Relaxed structures: C2/c Lu2SiO5(10-1) on P42/mnm TiO2(110)

1 cell of Lu2SiO5(10-1) on 4 of TiO2(110), with [010] along [1-10]; the film is strained by −1.2% and −3.5% in the plane and +1.5% along its normal. The learned potential PET-MAD placed the film on the substrate, for up to three pairs of terminations. DFT then relaxed up to 6 Å on each side of the interface, with the rest of the substrate held and the rest of the film rigid, and the same atoms of each slab alone.

The interface (32 Lu, 176 O, 16 Si and 48 Ti atoms), relaxed in r2SCAN+rVV10:
272
Lattice="0 6.4877 0 -11.8296 0 0 0 0 53.76" pbc="T T F"
O -11.819 6.484 7.239
O -8.862 6.484 7.239
O -5.905 6.484 7.239
O -2.947 6.484 7.239
Ti -10.333 0.003 8.3
Ti -7.375 0.003 8.3
Ti -4.418 0.003 8.3
Ti -1.461 0.003 8.3
O -10.346 2.026 8.366
O -7.389 2.026 8.366
O -4.431 2.026 8.366
O -1.474 2.026 8.366
O -10.345 4.46 8.372
O -7.387 4.46 8.372
O -4.43 4.46 8.372
O -1.473 4.46 8.372
Ti -11.826 3.245 8.694
Ti -8.869 3.245 8.694
Ti -5.911 3.245 8.694
Ti -2.954 3.245 8.694
O -8.872 0.003 9.777
O -5.915 0.003 9.777
O -2.957 0.003 9.777
O 0 0.003 9.777
O -8.872 3.242 10.491
O -5.915 3.242 10.491
O -2.957 3.242 10.491
O 0 3.242 10.491
Ti -11.818 6.487 11.629
Ti -8.861 6.487 11.629
Ti -5.903 6.487 11.629
Ti -2.946 6.487 11.629
O -10.351 1.298 11.738
O -7.394 1.298 11.738
O -4.436 1.298 11.738
O -1.479 1.298 11.738
O -10.352 5.187 11.738
O -7.394 5.187 11.738
O -4.437 5.187 11.738
O -1.48 5.187 11.738
Ti -10.351 3.243 11.85
Ti -7.394 3.243 11.85
Ti -4.437 3.243 11.85
Ti -1.479 3.243 11.85
O -8.872 3.244 13.025
O -5.915 3.244 13.025
O -2.957 3.244 13.025
O 0 3.244 13.025
O -8.872 0 13.729
O -5.915 0 13.729
O -2.957 0 13.729
O 0 0 13.729
Ti -10.351 0 14.999
Ti -7.394 0 14.999
Ti -4.436 0 14.999
Ti -1.479 0 14.999
O -10.351 1.974 14.999
O -7.394 1.974 14.999
O -4.436 1.974 14.999
O -1.479 1.974 14.999
Ti -8.872 3.244 14.999
Ti -5.915 3.244 14.999
Ti -2.957 3.244 14.999
Ti 0 3.244 14.999
O -10.351 4.514 14.999
O -7.394 4.514 14.999
O -4.436 4.514 14.999
O -1.479 4.514 14.999
O -8.872 0 16.269
O -5.915 0 16.269
O -2.957 0 16.269
O 0 0 16.269
O -8.872 3.244 16.973
O -5.915 3.244 16.973
O -2.957 3.244 16.973
O 0 3.244 16.973
Ti -8.872 0 18.243
Ti -5.915 0 18.243
Ti -2.957 0 18.243
Ti 0 0 18.243
O -10.351 1.27 18.243
O -7.394 1.27 18.243
O -4.436 1.27 18.243
O -1.479 1.27 18.243
Ti -10.351 3.244 18.243
Ti -7.394 3.244 18.243
Ti -4.436 3.244 18.243
Ti -1.479 3.244 18.243
O -10.351 5.218 18.243
O -7.394 5.218 18.243
O -4.436 5.218 18.243
O -1.479 5.218 18.243
O -8.872 3.244 19.513
O -5.915 3.244 19.513
O -2.957 3.244 19.513
O 0 3.244 19.513
O -8.872 0 20.217
O -5.915 0 20.217
O -2.957 0 20.217
O 0 0 20.217
Ti -10.353 0.006 21.424
Ti -7.391 0.078 21.436
Ti -1.476 6.407 21.436
Ti -4.438 6.478 21.424
O -1.47 1.949 21.453
O -10.336 1.951 21.516
O -7.387 1.974 21.478
O -4.448 1.962 21.506
O -10.362 4.526 21.506
O -7.385 4.539 21.453
O -4.421 4.537 21.516
O -1.473 4.513 21.477
Ti -11.827 3.189 21.559
Ti -2.941 3.174 21.55
Ti -8.855 3.312 21.55
Ti -5.913 3.296 21.559
O -5.944 0.02 22.749
O -0.029 6.468 22.749
O -2.929 0.015 22.758
O -8.844 6.474 22.759
O -2.868 3.192 23.44
O -8.783 3.298 23.44
O -0.051 3.173 23.465
O -5.966 3.317 23.466
Ti -8.92 0.047 24.615
Ti -5.892 0.25 24.609
O -4.361 1.327 24.584
O -10.275 5.164 24.584
Ti -11.807 6.24 24.61
Ti -3.005 6.444 24.615
O -10.408 1.178 24.715
O -7.459 1.322 24.718
O -1.545 5.169 24.718
O -4.492 5.312 24.715
Ti -10.277 3.154 24.759
Ti -4.362 3.337 24.759
Ti -1.423 3.156 24.937
Ti -7.338 3.335 24.938
O -1.442 1.127 25.153
O -7.357 5.364 25.154
O -11.68 3.18 26.01
O -8.888 3.193 25.953
O -5.765 3.312 26.012
O -2.973 3.297 25.953
O -5.811 0.705 26.593
O -11.725 5.786 26.594
O -9.253 0.026 26.824
O -3.337 6.466 26.824
Lu -1.422 0.494 27.405
Lu -7.339 5.999 27.407
Si -4.586 0.577 27.65
Si -10.501 5.916 27.651
O -1.288 2.412 28.003
O -7.205 4.08 28.005
Lu -11.11 2.683 28.449
Lu -5.196 3.809 28.447
O -4.252 1.874 28.567
O -10.166 4.619 28.569
O -11.204 0.486 28.678
O -5.289 6.007 28.678
O -9.151 2.182 29.312
O -3.238 4.309 29.315
O -2.051 0.245 29.545
O -7.969 6.246 29.547
Lu -2.345 2.42 29.752
Lu -8.262 4.072 29.754
Si -8.567 1.075 30.33
Si -2.65 5.417 30.328
O -0.186 2.341 30.419
O -6.105 4.157 30.418
Lu -11.755 0.127 30.881
Lu -5.839 6.37 30.877
O -7.221 1.632 31.024
O -1.307 4.858 31.027
O -9.686 0.635 31.394
O -3.769 5.861 31.393
O -2.503 2.572 31.916
O -8.43 3.885 31.921
O -4.965 1.601 32.119
O -10.879 4.903 32.148
Lu -0.479 3.218 32.34
Lu -6.389 3.275 32.331
O -0.239 0.976 32.81
O -6.14 5.514 32.812
Si -3.699 2.214 32.909
Si -9.616 4.259 32.921
Lu -9.996 0.754 33.558
Lu -4.071 5.705 33.551
O -10.243 2.952 33.667
O -4.285 3.528 33.659
O -3.288 1.211 34.105
O -9.158 5.284 34.091
O -2.01 5.27 34.142
O -7.968 1.202 34.152
O -1.016 2.953 34.588
O -6.889 3.534 34.585
Lu -1.23 0.776 34.696
Lu -7.131 5.731 34.688
Si -7.514 2.224 35.325
Si -1.601 4.267 35.338
O -10.989 0.965 35.434
O -5.058 5.509 35.438
Lu -10.746 3.193 35.912
Lu -4.803 3.288 35.909
O -6.225 1.611 36.066
O -0.32 4.925 36.065
O -8.677 2.522 36.378
O -2.739 3.871 36.391
O -1.515 0.709 36.875
O -7.451 5.849 36.863
O -3.966 1.628 37.187
O -9.871 4.8 37.188
Lu -11.274 0.043 37.341
Lu -5.391 6.443 37.347
O -11.031 2.271 37.82
O -5.13 4.22 37.817
Si -2.677 1.015 37.929
Si -8.59 5.458 37.917
Lu -8.961 2.462 38.559
Lu -3.057 3.998 38.565
O -9.176 0.284 38.666
O -3.304 6.196 38.674
O -6.901 2.026 39.15
O -2.219 2.04 39.098
O -8.179 4.455 39.113
O -1.029 4.446 39.159
O -11.779 0.29 39.592
O -5.907 6.196 39.595
Lu -0.192 2.487 39.696
Lu -6.121 4.02 39.704
Si -6.491 1.023 40.345
Si -0.575 5.468 40.333
O -9.948 2.265 40.446
O -4.05 4.209 40.441
Lu -9.693 0.045 40.917
Lu -3.807 6.437 40.919
O -11.115 4.796 41.038
O -5.203 1.672 41.067
O -7.632 0.687 41.425
O -1.717 5.809 41.411
O -0.411 2.424 41.861
O -6.332 4.054 41.866
O -2.92 1.571 42.173
O -8.831 4.917 42.196
Lu -10.21 3.179 42.331
Lu -4.296 3.304 42.337
Si -1.622 2.221 42.857
Si -7.535 4.253 42.874
O -10.068 0.885 42.95
O -4.15 5.594 42.952
O -8.091 2.848 43.463
O -2.178 3.624 43.452
Lu -7.968 0.691 43.745
Lu -2.042 5.778 43.738
O -1.318 1.346 44.194
O -7.224 5.127 44.21
O -10.725 3.222 44.412
O -4.814 3.263 44.417
Lu -11.009 1.031 44.863
O -6.033 0.959 44.907
Lu -5.084 5.458 44.866
O -0.116 5.521 44.918
O -9.016 1.271 45.523
O -3.091 5.198 45.519
Si -5.403 2.29 45.637
Lu -2.567 3.152 45.647
Si -11.316 4.185 45.638
Lu -8.482 3.315 45.659
O -0.576 3.206 46.326
O -6.494 3.253 46.34
O -4.071 1.929 46.46
O -9.988 4.53 46.474

The strained slab of C2/c Lu2SiO5(10-1) alone (32 Lu, 80 O and 16 Si atoms), relaxed in r2SCAN+rVV10:
128
Lattice="0 6.4877 0 -11.8296 0 0 0 0 33.6" pbc="T T F"
O -3.623 0.074 7.147
O -6.091 1.335 7.08
O -0.174 5.162 7.073
O -9.537 6.421 7.151
Lu -7.579 0.069 7.833
Lu -1.664 6.424 7.828
Si -4.748 0.961 7.883
Si -10.663 5.53 7.881
O -1.145 1.966 7.981
O -7.064 4.526 7.982
Lu -11.009 2.232 8.64
Lu -5.097 4.253 8.639
O -4.14 2.276 8.663
O -10.056 4.211 8.656
O -11.248 0.066 9.061
O -5.333 6.42 9.058
O -2.954 4.594 9.247
O -8.866 1.893 9.25
Lu -2.2 2.546 9.732
Lu -8.12 3.944 9.73
O -2.056 0.393 9.992
O -7.976 6.094 9.999
O -0.11 2.339 10.518
O -6.03 4.152 10.517
Si -8.548 1.012 10.584
Si -2.63 5.477 10.577
Lu -11.786 0.049 11.133
Lu -5.87 6.441 11.129
O -7.245 1.681 11.249
O -1.33 4.802 11.245
O -9.755 0.797 11.59
O -3.836 5.696 11.585
O -2.521 2.542 12.015
O -8.446 3.919 12.021
O -4.975 1.589 12.355
O -10.887 4.913 12.382
Lu -0.467 3.171 12.496
Lu -6.379 3.317 12.489
O -0.214 0.976 12.992
O -6.116 5.514 12.995
Si -3.675 2.213 13.092
Si -9.591 4.258 13.103
Lu -9.972 0.753 13.74
Lu -4.046 5.705 13.733
O -10.218 2.951 13.849
O -4.261 3.527 13.841
O -7.944 1.202 14.334
O -3.264 1.21 14.288
O -9.133 5.283 14.273
O -1.986 5.269 14.324
O -0.992 2.952 14.77
O -6.864 3.534 14.767
Lu -1.206 0.775 14.879
Lu -7.107 5.73 14.87
Si -7.49 2.223 15.508
Si -1.576 4.266 15.52
O -10.965 0.964 15.616
O -5.033 5.508 15.621
Lu -10.721 3.192 16.094
Lu -4.778 3.288 16.092
O -6.201 1.61 16.249
O -0.296 4.925 16.248
O -8.652 2.522 16.561
O -2.714 3.87 16.573
O -7.426 5.848 17.046
O -1.49 0.708 17.058
O -3.941 1.627 17.37
O -9.846 4.799 17.371
Lu -11.249 0.043 17.524
Lu -5.367 6.442 17.53
O -11.007 2.27 18.002
O -5.105 4.219 18
Si -2.652 1.014 18.111
Si -8.566 5.457 18.099
Lu -8.937 2.461 18.741
Lu -3.033 3.997 18.748
O -9.151 0.283 18.849
O -3.279 6.195 18.857
O -6.877 2.025 19.332
O -2.194 2.039 19.28
O -1.005 4.445 19.342
O -8.155 4.454 19.295
O -11.755 0.29 19.775
O -5.882 6.196 19.777
Lu -0.168 2.486 19.878
Lu -6.096 4.019 19.886
Si -6.467 1.022 20.528
Si -0.551 5.467 20.515
O -9.924 2.264 20.628
O -4.026 4.208 20.624
Lu -9.669 0.044 21.099
Lu -3.782 6.436 21.102
O -5.179 1.671 21.25
O -11.091 4.795 21.221
O -7.608 0.686 21.607
O -1.692 5.809 21.593
O -0.387 2.424 22.043
O -6.307 4.053 22.049
O -2.895 1.57 22.355
O -8.806 4.916 22.378
Lu -10.186 3.179 22.514
Lu -4.272 3.304 22.519
Si -1.598 2.22 23.04
O -10.044 0.884 23.133
Si -7.511 4.252 23.056
O -4.125 5.593 23.135
O -8.067 2.848 23.646
O -2.154 3.624 23.634
Lu -7.944 0.691 23.928
Lu -2.018 5.777 23.92
O -1.293 1.346 24.377
O -7.2 5.127 24.392
O -10.701 3.221 24.594
O -4.789 3.263 24.6
Lu -10.985 1.031 25.045
Lu -5.059 5.457 25.048
O -6.009 0.958 25.089
O -0.091 5.52 25.1
O -8.992 1.27 25.706
O -3.066 5.197 25.701
Si -5.378 2.289 25.819
Lu -2.542 3.151 25.829
Lu -8.458 3.314 25.841
Si -11.292 4.184 25.82
O -0.552 3.206 26.508
O -6.47 3.252 26.522
O -4.046 1.929 26.643
O -9.963 4.529 26.656
